Relaxed structures from a DFT study of O at the Σ17 (530)[001] symmetric tilt grain boundary in bcc Mo

They can include metastable forms and reference structures, such as a clean host or a free molecule. Learned potentials proposed many of the starting structures, and made any amorphous part.

A periodic cell (Mo144O), relaxed in r2SCAN with the first 24 atoms held:
145
Lattice="9.4523 0 0 4.7262 9.186 0 0 0 26.3686" pbc="T T T"
Mo 3.284 4.9 0.523
Mo 6.435 4.9 0.523
Mo 9.585 4.9 0.523
Mo 4.811 7.105 0.649
Mo 7.962 7.105 0.649
Mo 11.112 7.105 0.649
Mo 2.116 0.154 1.606
Mo 5.267 0.154 1.606
Mo 8.418 0.154 1.606
Mo 3.649 2.293 1.946
Mo 6.8 2.293 1.946
Mo 9.951 2.293 1.946
Mo 6.012 6.886 24.422
Mo 9.163 6.886 24.422
Mo 12.314 6.886 24.422
Mo 4.479 4.747 24.763
Mo 7.63 4.747 24.763
Mo 10.781 4.747 24.763
Mo 2.448 2.512 25.72
Mo 5.598 2.512 25.72
Mo 8.749 2.512 25.72
Mo 0.921 0.307 25.845
Mo 4.072 0.307 25.845
Mo 7.223 0.307 25.845
Mo 5.054 4.398 2.573
Mo 8.205 4.398 2.572
Mo 11.356 4.398 2.573
Mo 3.489 6.593 3.034
Mo 6.639 6.592 3.033
Mo 9.79 6.592 3.033
Mo 5.145 8.691 3.628
Mo 8.3 8.69 3.632
Mo 11.448 8.691 3.634
Mo 1.989 1.69 4.171
Mo 5.14 1.696 4.179
Mo 8.292 1.693 4.177
Mo 3.544 3.824 4.692
Mo 6.693 3.827 4.692
Mo 9.841 3.823 4.689
Mo 5.109 5.977 5.221
Mo 8.261 5.981 5.219
Mo 11.417 5.978 5.214
Mo 6.691 8.118 5.775
Mo 9.84 8.116 5.789
Mo 12.986 8.117 5.79
Mo 3.544 1.083 6.311
Mo 6.698 1.093 6.31
Mo 9.84 1.082 6.311
Mo 1.962 3.208 6.832
Mo 5.101 3.237 6.862
Mo 8.254 3.23 6.858
Mo 9.858 5.366 7.342
Mo 3.542 5.387 7.382
Mo 6.675 5.375 7.375
Mo 5.143 7.516 7.922
Mo 8.313 7.51 7.916
Mo 11.427 7.513 7.936
Mo 5.171 0.55 8.448
Mo 1.986 0.514 8.472
Mo 8.287 0.509 8.476
Mo 6.642 2.641 9.046
Mo 9.771 2.607 9.029
Mo 3.481 2.593 9.064
Mo 11.351 4.711 9.41
Mo 5.011 4.793 9.515
Mo 8.21 4.826 9.471
O 8.595 6.949 9.944
Mo 6.55 6.915 10.122
Mo 3.576 6.926 10.202
Mo 8.461 8.974 10.471
Mo 5.239 9.11 10.524
Mo 11.536 9.081 10.513
Mo 10.382 6.546 10.941
Mo 1.72 2.114 11.419
Mo 4.82 2.086 11.425
Mo 7.959 2.057 11.435
Mo 9.449 4.137 11.586
Mo 6.392 4.292 11.579
Mo 3.172 4.354 11.568
Mo 7.298 8.874 12.636
Mo 10.412 8.944 12.703
Mo 13.555 8.878 12.69
Mo 5.736 6.694 12.832
Mo 8.924 6.69 13.13
Mo 12.123 6.738 13.057
Mo 10.788 4.482 13.648
Mo 4.485 4.449 13.681
Mo 7.638 4.443 13.702
Mo 2.87 2.302 14.034
Mo 6.021 2.291 14.071
Mo 9.179 2.275 14.069
Mo 1.149 0.114 14.714
Mo 7.442 0.146 14.758
Mo 4.282 0.152 14.755
Mo 4.308 7.101 15.215
Mo 7.437 7.106 15.218
Mo 10.591 7.124 15.239
Mo 9.103 4.941 15.783
Mo 2.792 4.953 15.763
Mo 5.945 4.951 15.768
Mo 4.37 2.775 16.292
Mo 7.524 2.771 16.301
Mo 10.677 2.773 16.271
Mo 2.764 0.61 16.838
Mo 9.075 0.606 16.836
Mo 5.92 0.608 16.852
Mo 5.914 7.612 17.369
Mo 9.06 7.612 17.382
Mo 12.223 7.614 17.379
Mo 4.348 5.439 17.914
Mo 7.5 5.441 17.919
Mo 10.654 5.442 17.915
Mo 2.772 3.266 18.442
Mo 5.922 3.268 18.444
Mo 9.077 3.264 18.447
Mo 1.187 1.099 18.992
Mo 4.337 1.098 18.996
Mo 7.49 1.098 18.999
Mo 4.336 8.11 19.52
Mo 7.487 8.111 19.524
Mo 10.639 8.11 19.529
Mo 5.919 5.938 20.073
Mo 9.069 5.937 20.071
Mo 12.22 5.938 20.071
Mo 4.34 3.758 20.596
Mo 7.491 3.758 20.598
Mo 10.643 3.758 20.597
Mo 2.755 1.589 21.15
Mo 5.907 1.59 21.152
Mo 9.058 1.588 21.152
Mo 5.907 8.606 21.683
Mo 9.057 8.605 21.683
Mo 12.208 8.604 21.684
Mo 4.37 6.443 22.207
Mo 7.519 6.444 22.208
Mo 10.67 6.443 22.21
Mo 2.791 4.232 22.723
Mo 5.941 4.232 22.724
Mo 9.092 4.233 22.722
Mo 1.117 2.096 23.34
Mo 4.267 2.095 23.338
Mo 7.419 2.096 23.339
Mo 7.408 9.079 23.793
Mo 10.559 9.079 23.794
Mo 13.711 9.078 23.793

A periodic cell (Mo144O), relaxed in r2SCAN with the first 24 atoms held:
145
Lattice="9.4523 0 0 4.7262 9.186 0 0 0 26.3686" pbc="T T T"
Mo 3.284 4.9 0.523
Mo 6.435 4.9 0.523
Mo 9.585 4.9 0.523
Mo 4.811 7.105 0.649
Mo 7.962 7.105 0.649
Mo 11.112 7.105 0.649
Mo 2.116 0.154 1.606
Mo 5.267 0.154 1.606
Mo 8.418 0.154 1.606
Mo 3.649 2.293 1.946
Mo 6.8 2.293 1.946
Mo 9.951 2.293 1.946
Mo 6.012 6.886 24.422
Mo 9.163 6.886 24.422
Mo 12.314 6.886 24.422
Mo 4.479 4.747 24.763
Mo 7.63 4.747 24.763
Mo 10.781 4.747 24.763
Mo 2.448 2.512 25.72
Mo 5.598 2.512 25.72
Mo 8.749 2.512 25.72
Mo 0.921 0.307 25.845
Mo 4.072 0.307 25.845
Mo 7.223 0.307 25.845
Mo 5.049 4.431 2.573
Mo 8.201 4.434 2.577
Mo 11.351 4.432 2.576
Mo 3.486 6.626 3.037
Mo 6.637 6.628 3.034
Mo 9.788 6.628 3.035
Mo 5.148 8.742 3.639
Mo 8.299 8.742 3.638
Mo 11.448 8.74 3.638
Mo 1.991 1.753 4.173
Mo 5.141 1.755 4.173
Mo 8.295 1.751 4.164
Mo 3.541 3.897 4.693
Mo 6.691 3.896 4.688
Mo 9.844 3.897 4.692
Mo 5.11 6.056 5.219
Mo 8.264 6.059 5.225
Mo 11.417 6.056 5.223
Mo 6.702 8.205 5.782
Mo 9.853 8.206 5.781
Mo 13.007 8.207 5.779
Mo 3.552 1.182 6.311
Mo 6.703 1.179 6.302
Mo 9.854 1.179 6.309
Mo 8.267 3.32 6.829
Mo 1.966 3.337 6.86
Mo 5.115 3.34 6.857
Mo 3.546 5.508 7.386
Mo 6.684 5.503 7.37
Mo 9.851 5.508 7.389
Mo 5.137 7.656 7.939
Mo 8.288 7.658 7.935
Mo 11.448 7.658 7.928
Mo 1.978 0.626 8.482
Mo 5.133 0.628 8.478
Mo 8.285 0.63 8.481
Mo 3.521 2.778 9.003
Mo 6.67 2.76 8.986
Mo 9.828 2.766 9.008
Mo 8.214 4.888 9.408
Mo 5.083 4.972 9.523
Mo 11.394 4.971 9.513
Mo 6.755 7.088 10.163
Mo 13.09 7.09 10.168
Mo 9.976 7.151 10.164
Mo 0.491 0.086 10.599
Mo 6.788 0.094 10.594
Mo 3.631 0.161 10.58
O 8.462 6.14 11.062
Mo 1.845 2.269 11.264
Mo 5.01 2.278 11.258
Mo 8.156 2.259 11.265
Mo 6.456 4.324 11.592
Mo 3.359 4.399 11.577
Mo 9.638 4.404 11.57
Mo 5.518 6.702 12.648
Mo 11.867 6.658 12.625
Mo 7.032 8.846 12.662
Mo 10.134 8.884 12.685
Mo 13.303 8.871 12.673
Mo 8.833 6.598 13.083
Mo 4.551 4.319 13.724
Mo 7.679 4.289 13.745
Mo 10.852 4.318 13.704
Mo 9.337 2.122 13.844
Mo 3.008 2.116 13.921
Mo 6.149 2.113 13.923
Mo 5.793 9.096 14.787
Mo 8.936 9.132 14.828
Mo 12.083 9.095 14.799
Mo 4.251 6.943 15.155
Mo 7.39 6.957 15.203
Mo 10.557 6.95 15.204
Mo 2.808 4.797 15.77
Mo 5.954 4.796 15.785
Mo 9.114 4.794 15.777
Mo 10.681 2.61 16.247
Mo 4.381 2.611 16.261
Mo 7.536 2.6 16.251
Mo 9.04 0.475 16.833
Mo 2.729 0.473 16.854
Mo 5.888 0.476 16.854
Mo 5.88 7.465 17.391
Mo 9.038 7.465 17.39
Mo 12.192 7.462 17.379
Mo 4.332 5.31 17.904
Mo 7.485 5.312 17.904
Mo 10.64 5.311 17.904
Mo 2.761 3.147 18.434
Mo 5.913 3.148 18.438
Mo 9.065 3.146 18.435
Mo 1.175 0.993 18.992
Mo 4.327 0.99 18.996
Mo 7.481 0.99 18.99
Mo 4.327 8.008 19.51
Mo 7.475 8.008 19.522
Mo 10.633 8.008 19.52
Mo 5.91 5.84 20.073
Mo 9.061 5.843 20.068
Mo 12.211 5.841 20.067
Mo 4.333 3.674 20.594
Mo 7.485 3.674 20.591
Mo 10.635 3.674 20.592
Mo 2.749 1.518 21.147
Mo 5.901 1.517 21.146
Mo 9.051 1.514 21.145
Mo 5.902 8.54 21.681
Mo 9.052 8.538 21.683
Mo 12.202 8.539 21.68
Mo 4.36 6.39 22.202
Mo 7.511 6.387 22.205
Mo 10.661 6.387 22.204
Mo 2.788 4.184 22.728
Mo 5.938 4.182 22.729
Mo 9.089 4.183 22.727
Mo 1.119 2.06 23.338
Mo 4.271 2.059 23.338
Mo 7.421 2.06 23.337
Mo 7.412 9.047 23.793
Mo 10.563 9.047 23.792
Mo 13.714 9.046 23.794

A periodic cell (Mo144O), relaxed in r2SCAN with the first 24 atoms held:
145
Lattice="9.4523 0 0 4.7262 9.186 0 0 0 26.3686" pbc="T T T"
Mo 3.284 4.9 0.523
Mo 6.435 4.9 0.523
Mo 9.585 4.9 0.523
Mo 4.811 7.105 0.649
Mo 7.962 7.105 0.649
Mo 11.112 7.105 0.649
Mo 2.116 0.154 1.606
Mo 5.267 0.154 1.606
Mo 8.418 0.154 1.606
Mo 3.649 2.293 1.946
Mo 6.8 2.293 1.946
Mo 9.951 2.293 1.946
Mo 6.012 6.886 24.422
Mo 9.163 6.886 24.422
Mo 12.314 6.886 24.422
Mo 4.479 4.747 24.763
Mo 7.63 4.747 24.763
Mo 10.781 4.747 24.763
Mo 2.448 2.512 25.72
Mo 5.598 2.512 25.72
Mo 8.749 2.512 25.72
Mo 0.921 0.307 25.845
Mo 4.072 0.307 25.845
Mo 7.223 0.307 25.845
Mo 5.05 4.442 2.575
Mo 8.202 4.441 2.576
Mo 11.352 4.441 2.575
Mo 3.487 6.638 3.03
Mo 6.64 6.637 3.031
Mo 9.79 6.637 3.032
Mo 5.152 8.754 3.639
Mo 8.304 8.754 3.635
Mo 11.454 8.755 3.636
Mo 1.999 1.771 4.168
Mo 5.151 1.77 4.17
Mo 8.301 1.77 4.168
Mo 3.55 3.916 4.69
Mo 6.701 3.915 4.691
Mo 9.851 3.915 4.688
Mo 5.123 6.074 5.224
Mo 8.273 6.076 5.222
Mo 11.425 6.076 5.22
Mo 6.709 8.228 5.773
Mo 9.86 8.229 5.779
Mo 13.013 8.232 5.777
Mo 3.564 1.205 6.295
Mo 6.713 1.207 6.301
Mo 9.864 1.208 6.304
Mo 1.982 3.37 6.852
Mo 5.13 3.371 6.859
Mo 8.277 3.365 6.855
Mo 3.56 5.536 7.375
Mo 6.704 5.529 7.374
Mo 9.86 5.53 7.374
Mo 5.145 7.676 7.925
Mo 8.296 7.682 7.927
Mo 11.451 7.687 7.927
Mo 1.999 0.656 8.457
Mo 5.147 0.664 8.47
Mo 8.295 0.663 8.477
Mo 3.556 2.803 8.974
Mo 6.692 2.793 9.001
Mo 9.847 2.802 8.995
Mo 5.113 4.995 9.531
Mo 8.246 4.999 9.511
Mo 11.414 5.009 9.51
Mo 6.777 7.111 10.12
Mo 9.935 7.145 10.1
Mo 13.078 7.109 10.128
Mo 0.504 0.059 10.562
Mo 3.645 0.117 10.576
Mo 6.804 0.12 10.593
Mo 1.942 2.225 11.163
Mo 5.04 2.261 11.26
Mo 8.202 2.257 11.265
Mo 3.424 4.413 11.55
Mo 9.724 4.561 11.485
Mo 6.566 4.412 11.583
O 9.9 2.723 12.455
Mo 5.443 6.65 12.548
Mo 8.574 6.679 12.521
Mo 11.742 6.651 12.571
Mo 10.153 8.847 12.65
Mo 13.294 8.844 12.646
Mo 7 8.852 12.651
Mo 4.535 4.281 13.713
Mo 10.816 4.256 13.739
Mo 7.647 4.339 13.774
Mo 6.108 2.096 13.896
Mo 3.011 2.061 13.99
Mo 9.109 2.004 14.2
Mo 8.906 9.038 14.778
Mo 12.046 9.041 14.785
Mo 5.737 9.054 14.776
Mo 4.218 6.904 15.142
Mo 10.518 6.882 15.126
Mo 7.366 6.913 15.152
Mo 2.794 4.767 15.769
Mo 5.936 4.76 15.782
Mo 9.1 4.763 15.798
Mo 4.353 2.557 16.253
Mo 7.488 2.562 16.3
Mo 10.662 2.56 16.282
Mo 2.708 0.425 16.844
Mo 5.86 0.427 16.838
Mo 9.007 0.413 16.874
Mo 5.865 7.426 17.374
Mo 9.018 7.425 17.372
Mo 12.167 7.427 17.373
Mo 4.315 5.277 17.901
Mo 7.463 5.283 17.905
Mo 10.618 5.277 17.9
Mo 2.747 3.112 18.439
Mo 5.892 3.116 18.444
Mo 9.045 3.113 18.445
Mo 1.159 0.953 18.997
Mo 4.311 0.956 18.991
Mo 7.458 0.953 19.002
Mo 4.313 7.974 19.522
Mo 7.463 7.979 19.514
Mo 10.614 7.977 19.51
Mo 5.897 5.821 20.065
Mo 9.049 5.818 20.068
Mo 12.2 5.818 20.065
Mo 4.322 3.649 20.592
Mo 7.472 3.653 20.596
Mo 10.626 3.652 20.597
Mo 2.74 1.495 21.147
Mo 9.041 1.494 21.147
Mo 5.889 1.493 21.151
Mo 5.893 8.518 21.683
Mo 9.043 8.519 21.68
Mo 12.193 8.518 21.682
Mo 4.349 6.371 22.203
Mo 7.501 6.373 22.203
Mo 10.65 6.373 22.202
Mo 2.78 4.171 22.73
Mo 5.932 4.171 22.729
Mo 9.083 4.169 22.731
Mo 1.114 2.049 23.339
Mo 4.263 2.049 23.336
Mo 7.415 2.049 23.338
Mo 7.41 9.039 23.794
Mo 10.56 9.037 23.796
Mo 13.711 9.038 23.794

A periodic cell (Mo144O), relaxed in r2SCAN with the first 24 atoms held:
145
Lattice="9.4523 0 0 4.7262 9.186 0 0 0 26.3686" pbc="T T T"
Mo 3.284 4.9 0.523
Mo 6.435 4.9 0.523
Mo 9.585 4.9 0.523
Mo 4.811 7.105 0.649
Mo 7.962 7.105 0.649
Mo 11.112 7.105 0.649
Mo 2.116 0.154 1.606
Mo 5.267 0.154 1.606
Mo 8.418 0.154 1.606
Mo 3.649 2.293 1.946
Mo 6.8 2.293 1.946
Mo 9.951 2.293 1.946
Mo 6.012 6.886 24.422
Mo 9.163 6.886 24.422
Mo 12.314 6.886 24.422
Mo 4.479 4.747 24.763
Mo 7.63 4.747 24.763
Mo 10.781 4.747 24.763
Mo 2.448 2.512 25.72
Mo 5.598 2.512 25.72
Mo 8.749 2.512 25.72
Mo 0.921 0.307 25.845
Mo 4.072 0.307 25.845
Mo 7.223 0.307 25.845
Mo 5.051 4.438 2.576
Mo 8.201 4.439 2.575
Mo 11.353 4.439 2.577
Mo 3.486 6.633 3.034
Mo 6.638 6.631 3.034
Mo 9.789 6.632 3.034
Mo 5.151 8.748 3.636
Mo 8.302 8.748 3.636
Mo 11.453 8.749 3.637
Mo 1.998 1.764 4.168
Mo 5.149 1.764 4.168
Mo 8.3 1.766 4.169
Mo 3.547 3.908 4.689
Mo 6.696 3.907 4.692
Mo 9.848 3.909 4.692
Mo 5.121 6.067 5.22
Mo 8.273 6.066 5.227
Mo 11.422 6.068 5.225
Mo 6.708 8.215 5.774
Mo 9.858 8.218 5.777
Mo 13.008 8.22 5.778
Mo 3.56 1.197 6.302
Mo 6.709 1.193 6.302
Mo 9.86 1.195 6.298
Mo 1.974 3.359 6.854
Mo 5.134 3.36 6.853
Mo 8.279 3.357 6.866
Mo 3.554 5.518 7.379
Mo 6.708 5.516 7.382
Mo 9.854 5.521 7.384
Mo 5.144 7.668 7.92
Mo 8.297 7.667 7.936
Mo 11.446 7.673 7.933
Mo 1.994 0.633 8.45
Mo 5.143 0.645 8.464
Mo 8.292 0.648 8.47
Mo 3.531 2.793 8.989
Mo 6.693 2.786 9.001
Mo 9.834 2.79 8.994
Mo 5.106 4.997 9.515
Mo 8.267 4.984 9.549
Mo 11.403 5.004 9.52
Mo 6.776 7.088 10.111
Mo 9.925 7.111 10.135
Mo 13.076 7.113 10.125
Mo 0.496 0.09 10.559
Mo 3.648 0.102 10.587
Mo 6.795 0.105 10.584
Mo 1.895 2.265 11.105
Mo 5.064 2.275 11.163
Mo 8.172 2.25 11.294
Mo 3.399 4.447 11.547
Mo 6.55 4.409 11.565
Mo 9.728 4.397 11.605
Mo 11.733 6.636 12.497
Mo 5.439 6.63 12.57
Mo 8.62 6.635 12.607
Mo 7.007 8.711 12.629
Mo 13.332 8.864 12.637
Mo 10.139 8.858 12.658
Mo 3.317 1.87 13.279
Mo 4.525 4.267 13.718
Mo 7.673 4.316 13.728
Mo 10.888 4.156 13.753
Mo 6.04 2.095 13.943
Mo 8.945 2.092 14.094
O 1.518 2.124 14.283
Mo 8.927 9.029 14.82
Mo 5.781 9.12 14.778
Mo 12.048 9.054 14.755
Mo 4.242 6.949 15.132
Mo 10.53 6.885 15.121
Mo 7.367 6.918 15.154
Mo 2.826 4.811 15.789
Mo 5.946 4.776 15.772
Mo 9.094 4.784 15.785
Mo 4.353 2.578 16.267
Mo 7.511 2.58 16.291
Mo 10.679 2.58 16.312
Mo 5.877 0.44 16.835
Mo 2.743 0.417 16.887
Mo 9.015 0.429 16.854
Mo 5.872 7.449 17.363
Mo 9.033 7.432 17.381
Mo 12.172 7.444 17.359
Mo 4.331 5.305 17.897
Mo 7.473 5.294 17.9
Mo 10.627 5.29 17.902
Mo 2.75 3.127 18.43
Mo 5.892 3.127 18.431
Mo 9.05 3.129 18.453
Mo 1.168 0.967 19
Mo 4.323 0.964 19
Mo 7.467 0.963 18.995
Mo 4.321 7.989 19.519
Mo 7.471 7.985 19.522
Mo 10.625 7.987 19.513
Mo 5.906 5.829 20.062
Mo 9.056 5.827 20.065
Mo 12.208 5.83 20.061
Mo 4.333 3.661 20.589
Mo 7.478 3.66 20.596
Mo 10.635 3.659 20.595
Mo 2.747 1.505 21.146
Mo 5.897 1.504 21.145
Mo 9.046 1.503 21.148
Mo 5.897 8.526 21.681
Mo 9.049 8.526 21.681
Mo 12.199 8.525 21.681
Mo 4.354 6.377 22.201
Mo 7.504 6.378 22.203
Mo 10.655 6.379 22.201
Mo 2.782 4.176 22.729
Mo 5.933 4.176 22.728
Mo 9.083 4.176 22.728
Mo 1.117 2.054 23.34
Mo 4.268 2.054 23.337
Mo 7.419 2.052 23.338
Mo 7.412 9.042 23.792
Mo 10.563 9.042 23.794
Mo 13.714 9.04 23.793

A periodic cell (Mo144O), relaxed in r2SCAN with the first 24 atoms held:
145
Lattice="9.4523 0 0 4.7262 9.186 0 0 0 26.3686" pbc="T T T"
Mo 3.284 4.9 0.523
Mo 6.435 4.9 0.523
Mo 9.585 4.9 0.523
Mo 4.811 7.105 0.649
Mo 7.962 7.105 0.649
Mo 11.112 7.105 0.649
Mo 2.116 0.154 1.606
Mo 5.267 0.154 1.606
Mo 8.418 0.154 1.606
Mo 3.649 2.293 1.946
Mo 6.8 2.293 1.946
Mo 9.951 2.293 1.946
Mo 6.012 6.886 24.422
Mo 9.163 6.886 24.422
Mo 12.314 6.886 24.422
Mo 4.479 4.747 24.763
Mo 7.63 4.747 24.763
Mo 10.781 4.747 24.763
Mo 2.448 2.512 25.72
Mo 5.598 2.512 25.72
Mo 8.749 2.512 25.72
Mo 0.921 0.307 25.845
Mo 4.072 0.307 25.845
Mo 7.223 0.307 25.845
Mo 5.045 4.44 2.575
Mo 8.197 4.44 2.577
Mo 11.348 4.441 2.575
Mo 3.479 6.637 3.035
Mo 6.632 6.636 3.032
Mo 9.783 6.637 3.033
Mo 5.146 8.755 3.64
Mo 8.297 8.754 3.636
Mo 11.446 8.755 3.64
Mo 1.989 1.772 4.17
Mo 5.14 1.769 4.171
Mo 8.29 1.768 4.171
Mo 3.537 3.915 4.693
Mo 6.687 3.913 4.689
Mo 9.839 3.913 4.69
Mo 5.107 6.071 5.22
Mo 8.259 6.075 5.225
Mo 11.411 6.074 5.224
Mo 6.691 8.229 5.776
Mo 9.846 8.227 5.779
Mo 12.996 8.227 5.785
Mo 3.543 1.205 6.305
Mo 6.695 1.207 6.307
Mo 9.845 1.209 6.307
Mo 1.957 3.368 6.86
Mo 5.107 3.365 6.86
Mo 8.26 3.363 6.855
Mo 3.534 5.53 7.384
Mo 6.684 5.525 7.371
Mo 9.837 5.52 7.374
Mo 5.128 7.684 7.926
Mo 8.275 7.681 7.927
Mo 11.428 7.686 7.931
Mo 1.968 0.666 8.463
Mo 5.121 0.665 8.474
Mo 8.266 0.663 8.482
Mo 3.511 2.799 9.001
Mo 6.66 2.796 9.004
Mo 9.811 2.808 9.004
Mo 5.089 4.989 9.521
Mo 8.219 4.993 9.508
Mo 11.376 5 9.53
Mo 6.715 7.128 10.083
Mo 9.885 7.131 10.053
Mo 13.069 7.13 10.147
Mo 0.474 0.133 10.583
Mo 3.614 0.13 10.572
Mo 6.749 0.113 10.623
Mo 1.847 2.279 11.236
Mo 8.155 2.301 11.24
Mo 5.008 2.239 11.264
Mo 3.404 4.397 11.555
Mo 6.524 4.412 11.581
Mo 9.626 4.404 11.579
Mo 8.327 6.65 12.246
Mo 5.483 6.645 12.619
Mo 12.105 6.691 12.561
Mo 10.109 8.708 12.677
Mo 6.988 8.904 12.653
Mo 13.286 8.948 12.675
O 10.189 6.529 13.201
Mo 4.582 4.297 13.709
Mo 7.728 4.288 13.737
Mo 10.885 4.3 13.731
Mo 3.025 2.148 13.835
Mo 6.207 2.059 13.845
Mo 9.363 2.127 13.899
Mo 12.094 9.047 14.82
Mo 5.773 9.06 14.793
Mo 8.895 9.108 14.792
Mo 4.251 6.909 15.17
Mo 7.398 6.915 15.16
Mo 10.54 6.889 15.209
Mo 2.835 4.746 15.793
Mo 9.104 4.733 15.824
Mo 5.976 4.759 15.771
Mo 4.4 2.565 16.241
Mo 7.538 2.558 16.245
Mo 10.695 2.565 16.249
Mo 2.733 0.444 16.84
Mo 5.884 0.437 16.842
Mo 9.04 0.441 16.847
Mo 5.906 7.426 17.37
Mo 9.05 7.43 17.366
Mo 12.206 7.426 17.393
Mo 4.349 5.275 17.901
Mo 7.489 5.277 17.906
Mo 10.648 5.279 17.912
Mo 2.769 3.115 18.438
Mo 5.921 3.113 18.432
Mo 9.07 3.112 18.447
Mo 1.183 0.959 18.988
Mo 4.334 0.958 18.986
Mo 7.484 0.96 18.987
Mo 4.335 7.981 19.513
Mo 7.482 7.982 19.513
Mo 10.634 7.981 19.514
Mo 5.916 5.819 20.067
Mo 9.066 5.823 20.065
Mo 12.219 5.817 20.07
Mo 4.339 3.651 20.59
Mo 7.488 3.652 20.591
Mo 10.641 3.651 20.593
Mo 2.755 1.498 21.144
Mo 5.905 1.498 21.143
Mo 9.056 1.496 21.146
Mo 5.909 8.521 21.678
Mo 9.058 8.52 21.679
Mo 12.21 8.521 21.678
Mo 4.361 6.373 22.201
Mo 7.511 6.373 22.202
Mo 10.663 6.373 22.202
Mo 2.79 4.17 22.73
Mo 5.941 4.17 22.729
Mo 9.091 4.172 22.728
Mo 1.122 2.049 23.337
Mo 4.273 2.049 23.336
Mo 7.423 2.05 23.336
Mo 7.414 9.039 23.791
Mo 10.565 9.04 23.792
Mo 13.716 9.039 23.793

A periodic cell (Mo144O), relaxed in r2SCAN with the first 24 atoms held:
145
Lattice="9.4523 0 0 4.7262 9.186 0 0 0 26.3686" pbc="T T T"
Mo 3.284 4.9 0.523
Mo 6.435 4.9 0.523
Mo 9.585 4.9 0.523
Mo 4.811 7.105 0.649
Mo 7.962 7.105 0.649
Mo 11.112 7.105 0.649
Mo 2.116 0.154 1.606
Mo 5.267 0.154 1.606
Mo 8.418 0.154 1.606
Mo 3.649 2.293 1.946
Mo 6.8 2.293 1.946
Mo 9.951 2.293 1.946
Mo 6.012 6.886 24.422
Mo 9.163 6.886 24.422
Mo 12.314 6.886 24.422
Mo 4.479 4.747 24.763
Mo 7.63 4.747 24.763
Mo 10.781 4.747 24.763
Mo 2.448 2.512 25.72
Mo 5.598 2.512 25.72
Mo 8.749 2.512 25.72
Mo 0.921 0.307 25.845
Mo 4.072 0.307 25.845
Mo 7.223 0.307 25.845
Mo 5.043 4.455 2.575
Mo 8.195 4.457 2.578
Mo 11.345 4.455 2.576
Mo 3.476 6.654 3.034
Mo 6.628 6.654 3.034
Mo 9.779 6.654 3.033
Mo 5.145 8.778 3.642
Mo 8.297 8.776 3.64
Mo 11.446 8.778 3.643
Mo 1.99 1.796 4.169
Mo 5.142 1.796 4.168
Mo 8.292 1.795 4.167
Mo 3.537 3.945 4.693
Mo 6.688 3.944 4.69
Mo 9.839 3.946 4.692
Mo 5.109 6.106 5.22
Mo 8.261 6.109 5.227
Mo 11.412 6.106 5.222
Mo 6.694 8.267 5.779
Mo 9.846 8.267 5.778
Mo 12.998 8.265 5.78
Mo 3.544 1.25 6.303
Mo 6.697 1.252 6.306
Mo 9.848 1.256 6.306
Mo 1.958 3.416 6.862
Mo 5.111 3.415 6.86
Mo 8.263 3.413 6.859
Mo 3.535 5.576 7.381
Mo 6.688 5.573 7.374
Mo 9.837 5.576 7.383
Mo 5.129 7.737 7.924
Mo 8.273 7.738 7.931
Mo 11.423 7.733 7.924
Mo 1.965 0.719 8.465
Mo 5.117 0.723 8.465
Mo 8.273 0.72 8.466
Mo 3.516 2.868 8.996
Mo 6.672 2.871 9.004
Mo 9.819 2.877 9.014
Mo 5.104 5.056 9.534
Mo 8.241 5.062 9.537
Mo 11.389 5.064 9.547
Mo 6.725 7.192 10.088
Mo 9.893 7.213 10.086
Mo 13.058 7.189 10.103
Mo 0.453 0.205 10.586
Mo 3.591 0.209 10.576
Mo 6.757 0.193 10.571
Mo 1.87 2.342 11.225
Mo 5.021 2.334 11.227
Mo 8.175 2.357 11.226
Mo 3.423 4.478 11.573
Mo 6.558 4.495 11.609
Mo 9.682 4.503 11.616
Mo 8.365 6.765 12.328
Mo 11.849 6.768 12.431
Mo 5.378 6.694 12.498
Mo 6.919 8.922 12.641
Mo 13.235 8.928 12.649
Mo 10.069 9.011 12.613
O 10.147 6.003 13.185
Mo 4.62 4.284 13.719
Mo 3.131 2.051 13.803
Mo 6.252 2.103 13.847
Mo 9.411 2.075 13.845
Mo 7.774 4.232 13.75
Mo 10.959 4.17 13.775
Mo 5.74 8.99 14.795
Mo 8.888 8.969 14.766
Mo 12.032 8.981 14.788
Mo 7.351 6.836 15.122
Mo 10.493 6.821 15.137
Mo 4.213 6.852 15.119
Mo 2.845 4.677 15.823
Mo 5.975 4.694 15.803
Mo 9.099 4.655 15.859
Mo 4.399 2.495 16.233
Mo 10.696 2.487 16.244
Mo 7.538 2.49 16.253
Mo 2.725 0.377 16.832
Mo 5.868 0.378 16.833
Mo 9.017 0.374 16.836
Mo 5.887 7.373 17.364
Mo 9.033 7.365 17.354
Mo 12.178 7.363 17.363
Mo 4.342 5.227 17.904
Mo 7.479 5.228 17.91
Mo 10.641 5.225 17.908
Mo 2.765 3.057 18.44
Mo 5.913 3.057 18.439
Mo 9.064 3.053 18.455
Mo 1.177 0.909 18.982
Mo 4.329 0.907 18.978
Mo 7.477 0.905 18.981
Mo 4.326 7.937 19.506
Mo 7.476 7.938 19.508
Mo 10.627 7.936 19.503
Mo 5.91 5.78 20.066
Mo 9.06 5.783 20.064
Mo 12.213 5.78 20.066
Mo 4.335 3.613 20.59
Mo 7.484 3.612 20.59
Mo 10.637 3.613 20.591
Mo 2.749 1.464 21.141
Mo 5.9 1.463 21.141
Mo 9.051 1.462 21.146
Mo 5.905 8.491 21.674
Mo 9.054 8.492 21.676
Mo 12.206 8.492 21.676
Mo 4.357 6.349 22.196
Mo 7.507 6.349 22.198
Mo 10.658 6.349 22.197
Mo 2.788 4.149 22.732
Mo 5.939 4.149 22.732
Mo 9.089 4.15 22.732
Mo 1.123 2.033 23.335
Mo 4.274 2.033 23.336
Mo 7.425 2.033 23.335
Mo 7.415 9.025 23.791
Mo 10.567 9.025 23.791
Mo 13.717 9.024 23.793
